Relaxed point defects in NbS3ClSe2W2 (R3m)

Each is one defect in a periodic cell, named by the atoms that it adds and removes. Nearby atoms may have rearranged, and its site needn't be the most stable one. Unless it was free, the lattice is the bulk crystal's, which may come from another functional.

One interstitial Cl atom (Cl10Nb9S27Se18W18, charge -1), loosely relaxed in r2SCAN+rVV10:
82
Lattice="-4.8678 -8.4313 0 4.8678 -8.4313 0 1.6226 -4.684 19.0879" pbc="T T T"
S 0.024 -13.145 1.543
S -1.598 -10.335 1.544
S 1.645 -10.335 1.542
S -3.221 -7.524 1.543
S 0.023 -7.526 1.542
S 3.267 -7.526 1.544
S -1.6 -4.715 1.541
S 1.645 -4.716 1.543
S 0.022 -1.905 1.544
Se 0.019 -16.867 4.463
Se -1.599 -14.061 4.464
Se 1.639 -14.061 4.463
Se -3.202 -11.237 4.453
Se 0.02 -11.233 4.497
Se 3.242 -11.237 4.452
Se -1.597 -8.441 4.499
Se 1.635 -8.441 4.498
Se 0.02 -5.654 4.451
W 3.286 -13.108 6.12
W 4.887 -10.33 6.12
W 1.62 -4.676 6.121
W 1.64 -15.927 6.163
W 0.019 -13.108 6.159
W -1.606 -10.303 6.189
W 1.642 -10.303 6.189
W 0.017 -7.493 6.189
W 3.262 -7.496 6.163
S 0.018 -16.945 7.624
S -1.66 -14.02 7.623
S 1.702 -14.02 7.623
S -3.241 -11.258 7.68
S 0.02 -11.258 7.714
S 3.281 -11.258 7.68
S -1.617 -8.429 7.716
S 1.653 -8.43 7.715
S 0.02 -5.607 7.681
Cl 0.02 -14.988 9.549
Se 3.245 -13.121 11.307
Se 4.881 -10.292 11.307
Se 1.651 -4.691 11.307
Se 1.699 -15.963 11.395
Se 0.014 -13.034 11.396
Se -1.592 -10.29 11.359
Se 1.618 -10.29 11.358
Se 0.013 -7.513 11.36
Se 3.197 -7.532 11.396
W 0.016 -16.875 13.035
W -1.606 -14.056 13.034
W 1.638 -14.055 13.033
W -3.234 -11.253 13.007
W 3.264 -11.252 13.007
W 0.016 -5.618 13.007
W 0.014 -11.22 13.094
W -1.584 -8.445 13.094
W 1.614 -8.444 13.094
S 3.268 -13.11 14.524
S 4.881 -10.321 14.524
S 1.629 -4.679 14.525
S 1.629 -15.92 14.56
S 0.014 -13.121 14.562
S -1.644 -10.322 14.576
S 1.67 -10.322 14.576
S 0.014 -7.453 14.577
S 3.266 -7.489 14.561
Cl 1.64 -17.822 17.366
Cl 0.021 -15.013 17.371
Cl 3.265 -15.011 17.365
Cl -1.603 -12.203 17.366
Cl 1.645 -12.204 17.365
Cl 4.889 -12.202 17.364
Cl 0.022 -9.391 17.36
Cl 3.269 -9.391 17.367
Cl 1.646 -6.58 17.368
Nb 0.023 -18.769 19.055
Nb -1.599 -15.958 19.056
Nb 1.646 -15.957 19.053
Nb -3.222 -13.147 19.055
Nb 0.024 -13.147 19.053
Nb 3.268 -13.147 19.053
Nb -1.599 -10.336 19.052
Nb 1.646 -10.337 19.052
Nb 0.023 -7.526 19.052

One interstitial Cl atom (Cl10Nb9S27Se18W18, charge -3), loosely relaxed in r2SCAN+rVV10:
82
Lattice="-4.8678 -8.4313 0 4.8678 -8.4313 0 1.6226 -4.684 19.0879" pbc="T T T"
Nb 3.306 -5.756 0.105
Nb -3.134 -11.316 0.205
Nb 0.151 -11.25 0.22
Nb -1.557 -8.477 0.248
Nb -3.169 -5.659 0.222
Nb 0.084 -5.67 0.233
Nb 0.102 -0.207 0.177
Nb 3.175 -11.148 0.362
Nb 1.638 -8.546 0.522
S 0.032 -13.19 1.751
S -1.538 -10.379 1.805
S -3.205 -7.552 1.776
S 3.392 -7.537 1.791
S 1.731 -4.773 1.768
S -1.554 -4.739 1.813
S 0.094 -1.975 1.814
S -0.041 -7.474 1.914
S 1.626 -10.412 2.017
Se 0.007 -16.875 4.723
Se -1.616 -14.065 4.722
Se 1.628 -14.063 4.717
Se -3.239 -11.25 4.724
Se 0.002 -11.252 4.725
Se 3.253 -11.248 4.726
Se -1.621 -8.443 4.724
Se 1.628 -8.437 4.731
Se 0.007 -5.625 4.724
W 1.624 -15.931 6.421
W 0.003 -13.118 6.418
W 3.248 -13.117 6.417
W -1.618 -10.311 6.424
W 1.623 -10.31 6.42
W 4.871 -10.307 6.424
W -0.003 -7.494 6.419
W 3.254 -7.497 6.423
W 1.628 -4.687 6.421
S 0.004 -16.869 7.94
S -1.618 -14.057 7.937
S 1.626 -14.057 7.934
S 0.004 -11.251 7.94
S -3.241 -11.249 7.939
S 3.245 -11.25 7.937
S -1.62 -8.439 7.938
S 1.622 -8.437 7.935
S 0.002 -5.625 7.936
Se 1.562 -15.869 10.908
Se -0.075 -13.062 10.949
Se 3.176 -13.072 10.946
Se 1.539 -10.264 10.946
Se 4.795 -10.276 10.91
Se -0.079 -7.444 10.946
Se 3.146 -7.434 10.913
Se -1.694 -10.263 10.95
Se 1.545 -4.637 10.951
W -0.085 -16.814 12.554
W -1.695 -14.013 12.631
W 1.548 -14.014 12.626
W -3.324 -11.197 12.635
W 3.172 -11.198 12.623
W -1.704 -8.388 12.631
W 1.548 -8.392 12.623
W -0.075 -5.581 12.648
W -0.075 -11.201 12.651
S 1.502 -15.898 14.099
S 4.785 -10.21 14.098
S 3.183 -7.462 14.132
S -0.072 -13.079 14.167
S 3.165 -13.063 14.161
S -1.709 -10.251 14.172
S 1.555 -10.256 14.165
S -0.072 -7.458 14.155
S 1.555 -4.637 14.161
Cl 2.861 -15.481 16.573
Cl 5.053 -11.516 16.684
Cl 2.179 -6.626 17.291
Cl -1.525 -12.189 17.588
Cl 3.279 -9.391 17.605
Cl 1.715 -17.806 17.685
Cl 0.16 -15.016 17.665
Cl 1.787 -12.289 17.695
Cl 0.076 -9.274 17.662
Cl 4.662 -13.912 17.809

One interstitial Cl atom (Cl10Nb9S27Se18W18, charge -2, atomic moments summing to 0.8 μB), relaxed in r2SCAN+rVV10:
82
Lattice="-4.8678 -8.4313 0 4.8678 -8.4313 0 1.6226 -4.684 19.0879" pbc="T T T"
Nb -1.536 -14.189 0.122
Nb 0.171 -11.237 0.122
Nb -1.558 -8.462 0.226
Nb -3.161 -5.662 0.19
Nb 0.075 -5.653 0.217
Nb -1.455 -2.785 0.2
Nb 0.038 -0.133 0.202
Nb -3.075 -11.333 0.269
Nb 1.641 -8.428 0.474
S 0.083 -13.149 1.72
S 1.735 -10.397 1.827
S -1.456 -10.349 1.789
S -3.199 -7.537 1.764
S 3.383 -7.52 1.837
S 1.747 -4.787 1.794
S -1.551 -4.692 1.766
S 0.143 -1.941 1.816
S -0.047 -7.455 1.89
Se 0.015 -16.87 4.732
Se -1.606 -14.058 4.73
Se 1.637 -14.058 4.726
Se -3.227 -11.249 4.731
Se 0.019 -11.247 4.729
Se 3.263 -11.246 4.731
Se -1.613 -8.438 4.732
Se 1.637 -8.436 4.732
Se 0.015 -5.622 4.731
W 1.633 -15.925 6.424
W 0.013 -13.114 6.422
W 3.257 -13.113 6.422
W -1.608 -10.305 6.424
W 1.636 -10.305 6.424
W 4.881 -10.306 6.425
W 0.009 -7.492 6.421
W 3.258 -7.493 6.423
W 1.637 -4.683 6.424
S 0.011 -16.866 7.941
S -1.609 -14.055 7.94
S 1.634 -14.054 7.939
S -3.231 -11.246 7.941
S 0.013 -11.246 7.94
S 3.257 -11.246 7.941
S -1.611 -8.435 7.939
S 1.632 -8.434 7.938
S 0.011 -5.623 7.94
Se 1.547 -15.879 10.92
Se 4.783 -10.282 10.922
Se 3.135 -7.44 10.925
Se -0.086 -13.068 10.955
Se 3.166 -13.079 10.952
Se -1.705 -10.269 10.959
Se 1.529 -10.269 10.955
Se -0.089 -7.452 10.956
Se 1.535 -4.643 10.959
W -0.103 -16.822 12.572
W -1.705 -14.019 12.639
W 1.537 -14.019 12.631
W -3.334 -11.204 12.644
W 3.16 -11.207 12.631
W -1.715 -8.398 12.64
W 1.538 -8.398 12.637
W -0.086 -11.208 12.658
W -0.086 -5.588 12.653
S 1.487 -15.904 14.099
S 4.771 -10.222 14.109
S -0.082 -13.085 14.173
S 3.154 -13.072 14.167
S -1.719 -10.259 14.179
S 1.544 -10.265 14.172
S -0.085 -7.463 14.164
S 3.167 -7.463 14.15
S 1.543 -4.646 14.168
Cl 2.765 -15.536 16.637
Cl 5.093 -11.517 16.743
Cl 0.069 -14.998 17.631
Cl -1.573 -12.233 17.582
Cl 0.088 -9.366 17.577
Cl 3.308 -9.38 17.62
Cl 1.978 -6.743 17.58
Cl 1.712 -17.836 17.679
Cl 4.522 -13.907 17.721
Cl 1.758 -12.242 17.662

Nb in place of one Se atom (Cl9Nb10S27Se17W18, charge +1), loosely relaxed in r2SCAN+rVV10:
81
Lattice="-4.8678 -8.4313 0 4.8678 -8.4313 0 1.6226 -4.684 19.0879" pbc="T T T"
Nb 0.002 -16.868 0.036
Nb 1.624 -14.063 0.07
Nb 0.003 -11.255 0.064
Nb -3.244 -11.249 0.071
Nb 3.249 -11.248 0.071
Nb -1.622 -8.443 0.069
Nb 1.627 -8.443 0.069
Nb 0.002 -5.63 0.069
Nb 3.248 -5.632 0.07
S 0.002 -13.12 1.648
S -1.618 -10.313 1.648
S 1.622 -10.312 1.648
S 0.001 -7.502 1.65
S -3.266 -7.513 1.657
S 3.268 -7.512 1.657
S -1.621 -4.689 1.651
S 1.624 -4.689 1.652
S 0.002 -1.846 1.659
Nb 0.027 -17.033 4.377
Se -1.591 -14.081 4.647
Se 1.597 -14.079 4.65
Se -1.674 -8.453 4.627
Se 1.677 -8.451 4.627
Se 0.001 -5.613 4.633
Se -3.25 -11.186 4.651
Se 0.002 -11.245 4.65
Se 3.254 -11.19 4.655
W 1.549 -15.97 6.35
W 0 -13.101 6.342
W 3.253 -13.109 6.339
W 0 -7.482 6.318
W 3.324 -7.542 6.342
W 1.616 -4.678 6.335
W -1.61 -10.301 6.354
W 1.611 -10.301 6.352
W 4.869 -10.246 6.417
S -1.617 -14.053 7.849
S -1.612 -8.429 7.848
S 1.619 -8.428 7.844
S 0.003 -5.629 7.847
S 1.62 -14.048 7.855
S -3.209 -11.258 7.883
S 3.212 -11.256 7.885
S 0.002 -11.243 7.868
S 0.002 -16.859 7.967
Se 1.623 -15.916 11.095
Se -0.001 -13.106 11.094
Se 3.245 -13.107 11.094
Se -1.623 -10.296 11.094
Se 1.622 -10.295 11.094
Se 4.867 -10.297 11.095
Se 0 -7.486 11.094
Se 3.243 -7.485 11.096
Se 1.622 -4.676 11.094
W 0.001 -16.861 12.788
W -1.622 -14.05 12.789
W 1.624 -14.05 12.789
W -3.244 -11.24 12.788
W 0.001 -11.24 12.789
W 3.246 -11.24 12.788
W -1.621 -8.429 12.789
W 1.623 -8.429 12.789
W 0.001 -5.619 12.788
S 1.622 -15.917 14.31
S -0.001 -13.107 14.31
S 3.244 -13.107 14.31
S -1.623 -10.296 14.31
S 1.622 -10.296 14.311
S 4.867 -10.296 14.31
S -0.001 -7.485 14.311
S 3.245 -7.486 14.31
S 1.622 -4.675 14.31
Cl 1.623 -17.804 17.449
Cl -0.003 -14.988 17.45
Cl 3.249 -14.988 17.45
Cl -1.614 -12.173 17.442
Cl 4.859 -12.172 17.442
Cl 1.623 -6.564 17.443
Cl 1.622 -12.178 17.453
Cl 0.001 -9.366 17.454
Cl 3.244 -9.366 17.454

Nb in place of one Se atom (Cl9Nb10S27Se17W18, charge -1), relaxed in r2SCAN+rVV10:
81
Lattice="-4.8678 -8.4313 0 4.8678 -8.4313 0 1.6226 -4.684 19.0879" pbc="T T T"
Nb -4.855 -8.414 0.018
Nb -3.235 -11.255 0.067
Nb 0.013 -11.256 0.066
Nb -1.632 -8.447 0.053
Nb 1.659 -8.443 0.069
Nb 3.245 -5.652 0.068
Nb -3.217 -5.639 0.057
Nb 0.013 -5.628 0.055
Nb -1.602 -2.821 0.069
S 0.016 -13.131 1.633
S -1.605 -10.318 1.635
S 1.637 -10.319 1.639
S -3.252 -7.52 1.645
S 0.009 -7.514 1.625
S -1.604 -4.693 1.643
S 1.632 -4.696 1.646
S 3.282 -7.538 1.666
S 0.016 -1.825 1.662
Nb 4.911 -8.978 4.21
Se -0.008 -5.604 4.643
Se -1.608 -14.091 4.688
Se 1.597 -14.081 4.69
Se -0.008 -11.227 4.686
Se -3.238 -11.148 4.66
Se 3.232 -11.126 4.659
Se -1.701 -8.444 4.656
Se 1.665 -8.434 4.659
W 1.535 -16.002 6.341
W 3.31 -7.579 6.335
W -0.015 -7.462 6.347
W -0.008 -13.088 6.361
W 3.277 -13.096 6.36
W -1.608 -10.274 6.392
W 1.583 -10.266 6.387
W 1.576 -4.674 6.361
W 4.866 -10.277 6.462
S -1.631 -14.083 7.841
S 1.617 -14.07 7.846
S -0.009 -16.877 7.95
S -3.204 -11.264 7.924
S 3.188 -11.256 7.919
S -0.008 -11.248 7.904
S -1.638 -8.401 7.869
S 1.615 -8.398 7.866
S -0.011 -5.619 7.882
Se 3.24 -13.094 11.048
Se 1.618 -4.662 11.047
Se 1.618 -15.904 11.051
Se -0.006 -13.095 11.05
Se -1.626 -10.282 11.052
Se 1.617 -10.281 11.05
Se 4.862 -10.284 11.051
Se -0.005 -7.473 11.051
Se 3.239 -7.473 11.051
W -0.003 -16.847 12.746
W -1.63 -14.037 12.746
W 1.621 -14.037 12.745
W -3.249 -11.228 12.746
W -0.002 -11.226 12.746
W 3.24 -11.226 12.746
W -1.626 -8.416 12.747
W 1.62 -8.417 12.748
W -0.002 -5.603 12.745
S 1.618 -15.904 14.267
S -0.005 -13.095 14.266
S 3.241 -13.094 14.268
S -1.627 -10.283 14.267
S 1.618 -10.284 14.27
S 4.863 -10.283 14.267
S -0.005 -7.471 14.268
S 3.242 -7.473 14.269
S 1.617 -4.662 14.268
Cl 1.629 -17.806 17.444
Cl 0.001 -14.994 17.431
Cl 3.261 -14.987 17.437
Cl -1.612 -12.157 17.391
Cl 1.627 -12.175 17.418
Cl 4.869 -12.168 17.394
Cl 0.014 -9.361 17.428
Cl 3.249 -9.368 17.426
Cl 1.63 -6.555 17.419

Nb in place of one S atom (Cl9Nb10S26Se18W18, charge +1), loosely relaxed in r2SCAN+rVV10:
81
Lattice="-4.8678 -8.4313 0 4.8678 -8.4313 0 1.6226 -4.684 19.0879" pbc="T T T"
Nb -1.546 -14.045 0.014
Nb -3.169 -11.239 0.022
Nb 0.081 -11.213 0.013
Nb -1.644 -8.361 0.047
Nb 0.085 -5.639 0.006
Nb -1.561 -2.824 0
Nb 1.706 -8.441 0.058
S 0.077 -13.138 1.615
S -1.581 -10.256 1.609
S 1.704 -10.314 1.617
S 0.018 -7.477 1.621
S -1.599 -4.771 1.553
S 1.689 -4.683 1.599
S 0.077 -1.859 1.576
S 3.437 -7.454 1.672
Nb 1.122 -15.399 1.978
Se -0.034 -16.904 4.717
Se -1.67 -14.089 4.698
Se 1.569 -14.118 4.714
Se -3.286 -11.282 4.69
Se -0.041 -11.28 4.693
Se 3.208 -11.283 4.691
Se -1.676 -8.463 4.692
Se 1.584 -8.469 4.694
Se -0.036 -5.658 4.686
W 1.58 -15.97 6.416
W -0.054 -13.145 6.389
W 3.211 -13.15 6.381
W -1.667 -10.338 6.381
W 1.583 -10.34 6.383
W 4.828 -10.348 6.39
W -0.045 -7.52 6.381
W 3.201 -7.522 6.392
W 1.578 -4.714 6.385
S -0.049 -16.91 7.919
S -1.669 -14.086 7.913
S 1.582 -14.084 7.907
S -3.283 -11.281 7.91
S -0.042 -11.276 7.906
S 3.205 -11.288 7.907
S -1.653 -8.475 7.913
S 1.578 -8.468 7.905
S -0.041 -5.657 7.907
Se 1.619 -15.915 11.083
Se -0.004 -13.105 11.085
Se 3.242 -13.105 11.083
Se -1.625 -10.294 11.085
Se 1.62 -10.294 11.085
Se 4.865 -10.294 11.084
Se -0.002 -7.484 11.085
Se 3.242 -7.484 11.086
Se 1.62 -4.674 11.085
W 0 -16.859 12.778
W -1.623 -14.048 12.779
W 1.622 -14.048 12.776
W -3.246 -11.238 12.778
W -0.001 -11.238 12.778
W 3.245 -11.239 12.776
W -1.624 -8.426 12.777
W 1.622 -8.428 12.78
W -0.002 -5.616 12.777
S 1.621 -15.913 14.297
S 0 -13.105 14.297
S 3.243 -13.105 14.298
S -1.625 -10.293 14.296
S 1.623 -10.297 14.297
S 4.866 -10.295 14.296
S -0.004 -7.482 14.297
S 3.245 -7.485 14.299
S 1.619 -4.673 14.298
Cl 1.62 -17.729 17.332
Cl -1.577 -12.17 17.332
Cl 0.155 -9.337 17.315
Cl 3.315 -14.956 17.415
Cl 0.057 -14.93 17.428
Cl 1.679 -12.203 17.446
Cl 4.906 -12.158 17.399
Cl 3.326 -9.36 17.407
Cl 1.705 -6.611 17.354
Nb -1.565 -10.261 18.94
Nb -3.178 -13.129 19.039

Nb in place of one S atom (Cl9Nb10S26Se18W18, charge -1), loosely relaxed in r2SCAN+rVV10:
81
Lattice="-4.8678 -8.4313 0 4.8678 -8.4313 0 1.6226 -4.684 19.0879" pbc="T T T"
Nb 0.044 -5.718 0.04
Nb 3.221 -5.714 0.038
Nb 0.038 -11.325 0.104
Nb 1.63 -8.515 0.118
Nb -4.807 -8.44 0.102
Nb -1.658 -8.445 0.096
Nb -1.639 -2.896 0.106
Nb 1.633 -2.875 0.11
S 0.027 -13.339 1.65
S 1.631 -10.391 1.711
S -1.624 -10.342 1.672
S -0.057 -7.536 1.68
S 3.317 -7.532 1.68
S -1.638 -4.917 1.653
S 1.631 -4.763 1.653
S 0.021 -1.911 1.673
Nb -3.248 -6.809 2.287
Se 0.014 -16.8 4.672
Se -1.623 -14.02 4.68
Se 1.619 -14.044 4.728
Se -3.25 -11.215 4.673
Se -0.007 -11.211 4.688
Se 3.243 -11.21 4.69
Se -1.647 -8.368 4.667
Se 1.617 -8.397 4.686
Se -0.008 -5.589 4.679
W 1.619 -15.911 6.424
W -0.024 -13.072 6.391
W 3.258 -13.073 6.39
W -1.64 -10.267 6.375
W 1.615 -10.265 6.379
W 4.874 -10.268 6.376
W -0.012 -7.45 6.376
W 3.243 -7.449 6.377
W 1.617 -4.654 6.377
S -0.019 -16.841 7.912
S -1.635 -14.021 7.908
S 1.618 -14.014 7.907
S -3.25 -11.216 7.899
S -0.012 -11.202 7.903
S 3.246 -11.201 7.903
S -1.613 -8.41 7.913
S 1.617 -8.397 7.895
S 0.004 -5.591 7.908
Se 1.618 -15.914 11.056
Se -0.005 -13.105 11.056
Se 3.242 -13.106 11.054
Se -1.626 -10.294 11.056
Se 1.618 -10.292 11.057
Se 4.864 -10.294 11.058
Se -0.005 -7.483 11.059
Se 3.242 -7.484 11.06
Se 1.619 -4.674 11.058
W 3.241 -11.239 12.75
W 0 -16.857 12.755
W -1.625 -14.048 12.753
W 1.62 -14.047 12.751
W -3.246 -11.237 12.752
W -0.003 -11.236 12.752
W -1.628 -8.426 12.754
W 1.619 -8.428 12.756
W -0.003 -5.615 12.752
S 1.619 -15.911 14.278
S -0.003 -13.104 14.275
S 3.241 -13.105 14.275
S -1.626 -10.295 14.276
S 1.62 -10.297 14.274
S 4.862 -10.298 14.272
S -0.006 -7.482 14.277
S 3.242 -7.484 14.277
S 1.618 -4.674 14.276
Cl 1.562 -17.82 17.366
Cl -1.615 -12.244 17.416
Cl 0.075 -9.39 17.368
Cl 3.252 -9.384 17.41
Cl 3.256 -15.059 17.482
Cl 0.014 -15.036 17.49
Cl 1.634 -12.276 17.463
Cl 4.872 -12.277 17.467
Cl 1.624 -6.605 17.49
Nb -1.615 -10.37 19.034

Nb in place of one Cl atom (Cl8Nb10S27Se18W18, charge -1, atomic moments summing to 0.8 μB), relaxed in r2SCAN+rVV10:
81
Lattice="-4.8678 -8.4313 0 4.8678 -8.4313 0 1.6226 -4.684 19.0879" pbc="T T T"
Nb -3.244 -5.684 0.003
S -1.63 -10.332 1.544
S 1.624 -10.314 1.526
S 0.019 -7.488 1.549
S 3.232 -7.494 1.548
S 0.012 -1.906 1.544
S -0.023 -13.109 1.562
S -3.242 -7.508 1.617
S -1.59 -4.685 1.559
S 1.629 -4.698 1.562
Se 0.001 -16.863 4.682
Se -1.622 -14.052 4.682
Se 1.624 -14.051 4.681
Se -3.244 -11.241 4.681
Se 0.001 -11.241 4.681
Se 3.247 -11.241 4.681
Se -1.621 -8.432 4.682
Se 1.623 -8.431 4.681
Se 0.002 -5.621 4.682
W 1.623 -15.919 6.378
W -0.001 -13.109 6.378
W 3.244 -13.108 6.379
W -1.623 -10.298 6.379
W 1.622 -10.298 6.379
W 4.867 -10.299 6.379
W 0 -7.488 6.379
W 3.245 -7.487 6.379
W 1.623 -4.677 6.379
S 0.001 -16.861 7.901
S -1.621 -14.051 7.901
S 1.624 -14.051 7.901
S -3.244 -11.241 7.902
S 0.001 -11.241 7.901
S 3.246 -11.241 7.901
S -1.622 -8.43 7.901
S 1.623 -8.43 7.9
S 0.001 -5.619 7.901
Se 1.63 -15.915 11.145
Se -0.001 -13.11 11.121
Se 3.238 -13.12 11.145
Se -1.625 -10.297 11.13
Se 1.623 -10.297 11.126
Se 4.863 -10.297 11.123
Se -0.011 -7.486 11.142
Se 3.241 -7.49 11.126
Se 1.617 -4.683 11.133
W 0 -16.864 12.824
W -1.616 -14.047 12.821
W 1.603 -14.044 12.842
W -3.249 -11.241 12.817
W -0.001 -11.249 12.819
W 3.246 -11.242 12.824
W -1.617 -8.443 12.844
W 1.616 -8.429 12.826
W 0.002 -5.625 12.842
S 1.622 -10.3 14.34
S 4.864 -10.299 14.34
S 3.242 -7.489 14.34
S 1.616 -15.925 14.354
S -0.031 -13.092 14.372
S 3.24 -13.104 14.354
S -1.626 -10.337 14.362
S 0.003 -7.493 14.357
S 1.645 -4.664 14.359
Nb -1.632 -12.102 16.979
Cl 1.646 -17.847 17.318
Cl -0.024 -14.966 17.319
Cl 3.245 -14.992 17.329
Cl 1.587 -12.177 17.33
Cl 4.911 -12.179 17.331
Cl -0.008 -9.393 17.312
Cl 3.252 -9.379 17.349
Cl 1.64 -6.544 17.317
Nb 1.616 -15.947 19.045
Nb 3.249 -13.125 19.042
Nb -3.192 -13.097 19.061
Nb -0.039 -13.099 19.063
Nb 1.628 -10.316 19.069
Nb 4.877 -10.32 19.071
Nb 0.012 -7.517 19.05
Nb 3.247 -7.517 19.066

W in place of one Nb atom (Cl9Nb8S27Se18W19, charge -1), relaxed in r2SCAN+rVV10:
81
Lattice="-4.8678 -8.4313 0 4.8678 -8.4313 0 1.6226 -4.684 19.0879" pbc="T T T"
Nb 0.026 -11.275 0.022
Nb 0.015 -5.638 0.04
Nb -3.226 -11.253 0.074
Nb 3.261 -11.243 0.094
Nb -1.587 -8.455 0.069
Nb -3.257 -5.686 0.094
W -4.843 -8.473 0.203
S -0.022 -13.157 1.611
S -1.578 -10.34 1.633
S 1.627 -10.292 1.612
S 0.048 -7.513 1.618
S 3.273 -7.531 1.6
S -1.614 -4.715 1.647
S 1.649 -4.723 1.62
S -3.219 -7.564 1.669
S 0.025 -1.897 1.675
Se 0.008 -16.866 4.712
Se -1.615 -14.057 4.71
Se 1.63 -14.055 4.712
Se -3.236 -11.245 4.712
Se 0.01 -11.248 4.713
Se 3.252 -11.246 4.711
Se -1.612 -8.436 4.713
Se 1.632 -8.436 4.712
Se 0.009 -5.624 4.711
W 1.63 -15.923 6.405
W 0.005 -13.115 6.408
W 3.253 -13.113 6.406
W -1.614 -10.303 6.406
W 1.631 -10.303 6.408
W 4.873 -10.303 6.405
W 0.008 -7.492 6.406
W 3.251 -7.491 6.407
W 1.63 -4.683 6.406
S 0.009 -16.866 7.925
S -1.616 -14.055 7.928
S 1.631 -14.055 7.926
S -3.238 -11.244 7.925
S 0.008 -11.245 7.927
S 3.254 -11.245 7.926
S -1.615 -8.434 7.926
S 1.63 -8.434 7.928
S 0.009 -5.624 7.927
Se -0.005 -13.099 11.05
Se 3.239 -13.099 11.05
Se 4.863 -10.29 11.05
Se 1.617 -4.668 11.05
Se 1.621 -15.913 11.052
Se -1.626 -10.29 11.055
Se 1.619 -10.29 11.052
Se -0.004 -7.48 11.052
Se 3.239 -7.478 11.05
W -0.005 -16.853 12.743
W -1.627 -14.041 12.743
W 1.617 -14.044 12.743
W -3.251 -11.232 12.746
W -0.001 -11.234 12.747
W 3.244 -11.232 12.746
W -1.622 -8.423 12.749
W 1.62 -8.422 12.746
W -0.004 -5.611 12.744
S 1.618 -15.912 14.267
S -0.007 -13.102 14.267
S 3.236 -13.104 14.262
S -1.627 -10.292 14.27
S 1.619 -10.29 14.269
S 4.863 -10.285 14.264
S -0.001 -7.478 14.27
S 3.239 -7.476 14.268
S 1.617 -4.67 14.268
Cl 4.679 -12.069 17.183
Cl 1.623 -17.817 17.39
Cl 0.003 -14.984 17.428
Cl 3.253 -14.997 17.379
Cl 1.576 -12.157 17.379
Cl 3.209 -9.311 17.404
Cl -1.714 -12.232 17.511
Cl -0.028 -9.365 17.468
Cl 1.601 -6.459 17.52
Nb 3.278 -13.099 19.065
Nb 4.847 -10.367 19.07

W in place of one Se atom (Cl9Nb9S27Se17W19, charge +2), relaxed in r2SCAN+rVV10:
81
Lattice="-4.8678 -8.4313 0 4.8678 -8.4313 0 1.6226 -4.684 19.0879" pbc="T T T"
Nb 0.001 -16.868 0.062
Nb -1.619 -14.063 0.094
Nb 1.623 -14.064 0.095
Nb 0.003 -11.253 0.084
Nb -3.246 -11.245 0.098
Nb 3.251 -11.245 0.098
Nb -1.625 -8.442 0.094
Nb 1.628 -8.441 0.093
Nb 0.002 -5.628 0.096
S 0.001 -13.116 1.668
S -1.617 -10.31 1.669
S 1.619 -10.31 1.668
S -3.272 -7.512 1.686
S 0.001 -7.501 1.672
S 3.272 -7.511 1.685
S -1.624 -4.686 1.674
S 1.626 -4.686 1.674
S 0.001 -1.838 1.692
W 0.012 -16.937 4.537
Se -1.601 -14.066 4.618
Se 1.611 -14.065 4.621
Se 0.004 -11.254 4.606
Se -3.235 -11.215 4.627
Se 3.242 -11.22 4.629
Se -1.647 -8.462 4.607
Se 1.654 -8.461 4.606
Se 0.003 -5.623 4.617
W 1.553 -15.973 6.31
W 0.002 -13.093 6.316
W 3.249 -13.115 6.323
W -1.593 -10.317 6.326
W 1.598 -10.317 6.324
W 4.87 -10.231 6.346
W 0.002 -7.494 6.305
W 3.319 -7.541 6.306
W 1.623 -4.683 6.32
S -1.605 -14.051 7.824
S 1.611 -14.049 7.827
S -3.215 -11.248 7.842
S 3.22 -11.247 7.842
S -1.612 -8.446 7.826
S 1.621 -8.447 7.824
S 0.005 -5.636 7.832
S 0.003 -11.249 7.854
S 0.003 -16.865 7.95
Se 1.623 -15.917 11.091
Se -0.001 -13.106 11.09
Se 3.244 -13.106 11.089
Se -1.623 -10.296 11.089
Se 1.622 -10.296 11.09
Se 4.867 -10.298 11.091
Se -0.001 -7.487 11.089
Se 3.244 -7.485 11.091
Se 1.623 -4.675 11.089
W 0.001 -16.862 12.782
W -1.621 -14.05 12.783
W 1.623 -14.05 12.783
W -3.243 -11.241 12.783
W 0.001 -11.24 12.782
W 3.245 -11.241 12.783
W -1.621 -8.431 12.782
W 1.623 -8.431 12.782
W 0.001 -5.62 12.781
S 1.622 -15.918 14.303
S -0.001 -13.107 14.304
S 3.245 -13.107 14.303
S -1.623 -10.297 14.304
S 1.621 -10.297 14.305
S 4.867 -10.297 14.303
S -0.001 -7.486 14.304
S 3.244 -7.486 14.303
S 1.621 -4.676 14.304
Cl 1.623 -17.803 17.473
Cl -0.005 -14.985 17.475
Cl 3.25 -14.985 17.474
Cl -1.616 -12.172 17.469
Cl 1.621 -12.176 17.481
Cl 4.86 -12.171 17.468
Cl 0 -9.364 17.483
Cl 3.244 -9.363 17.482
Cl 1.623 -6.562 17.47
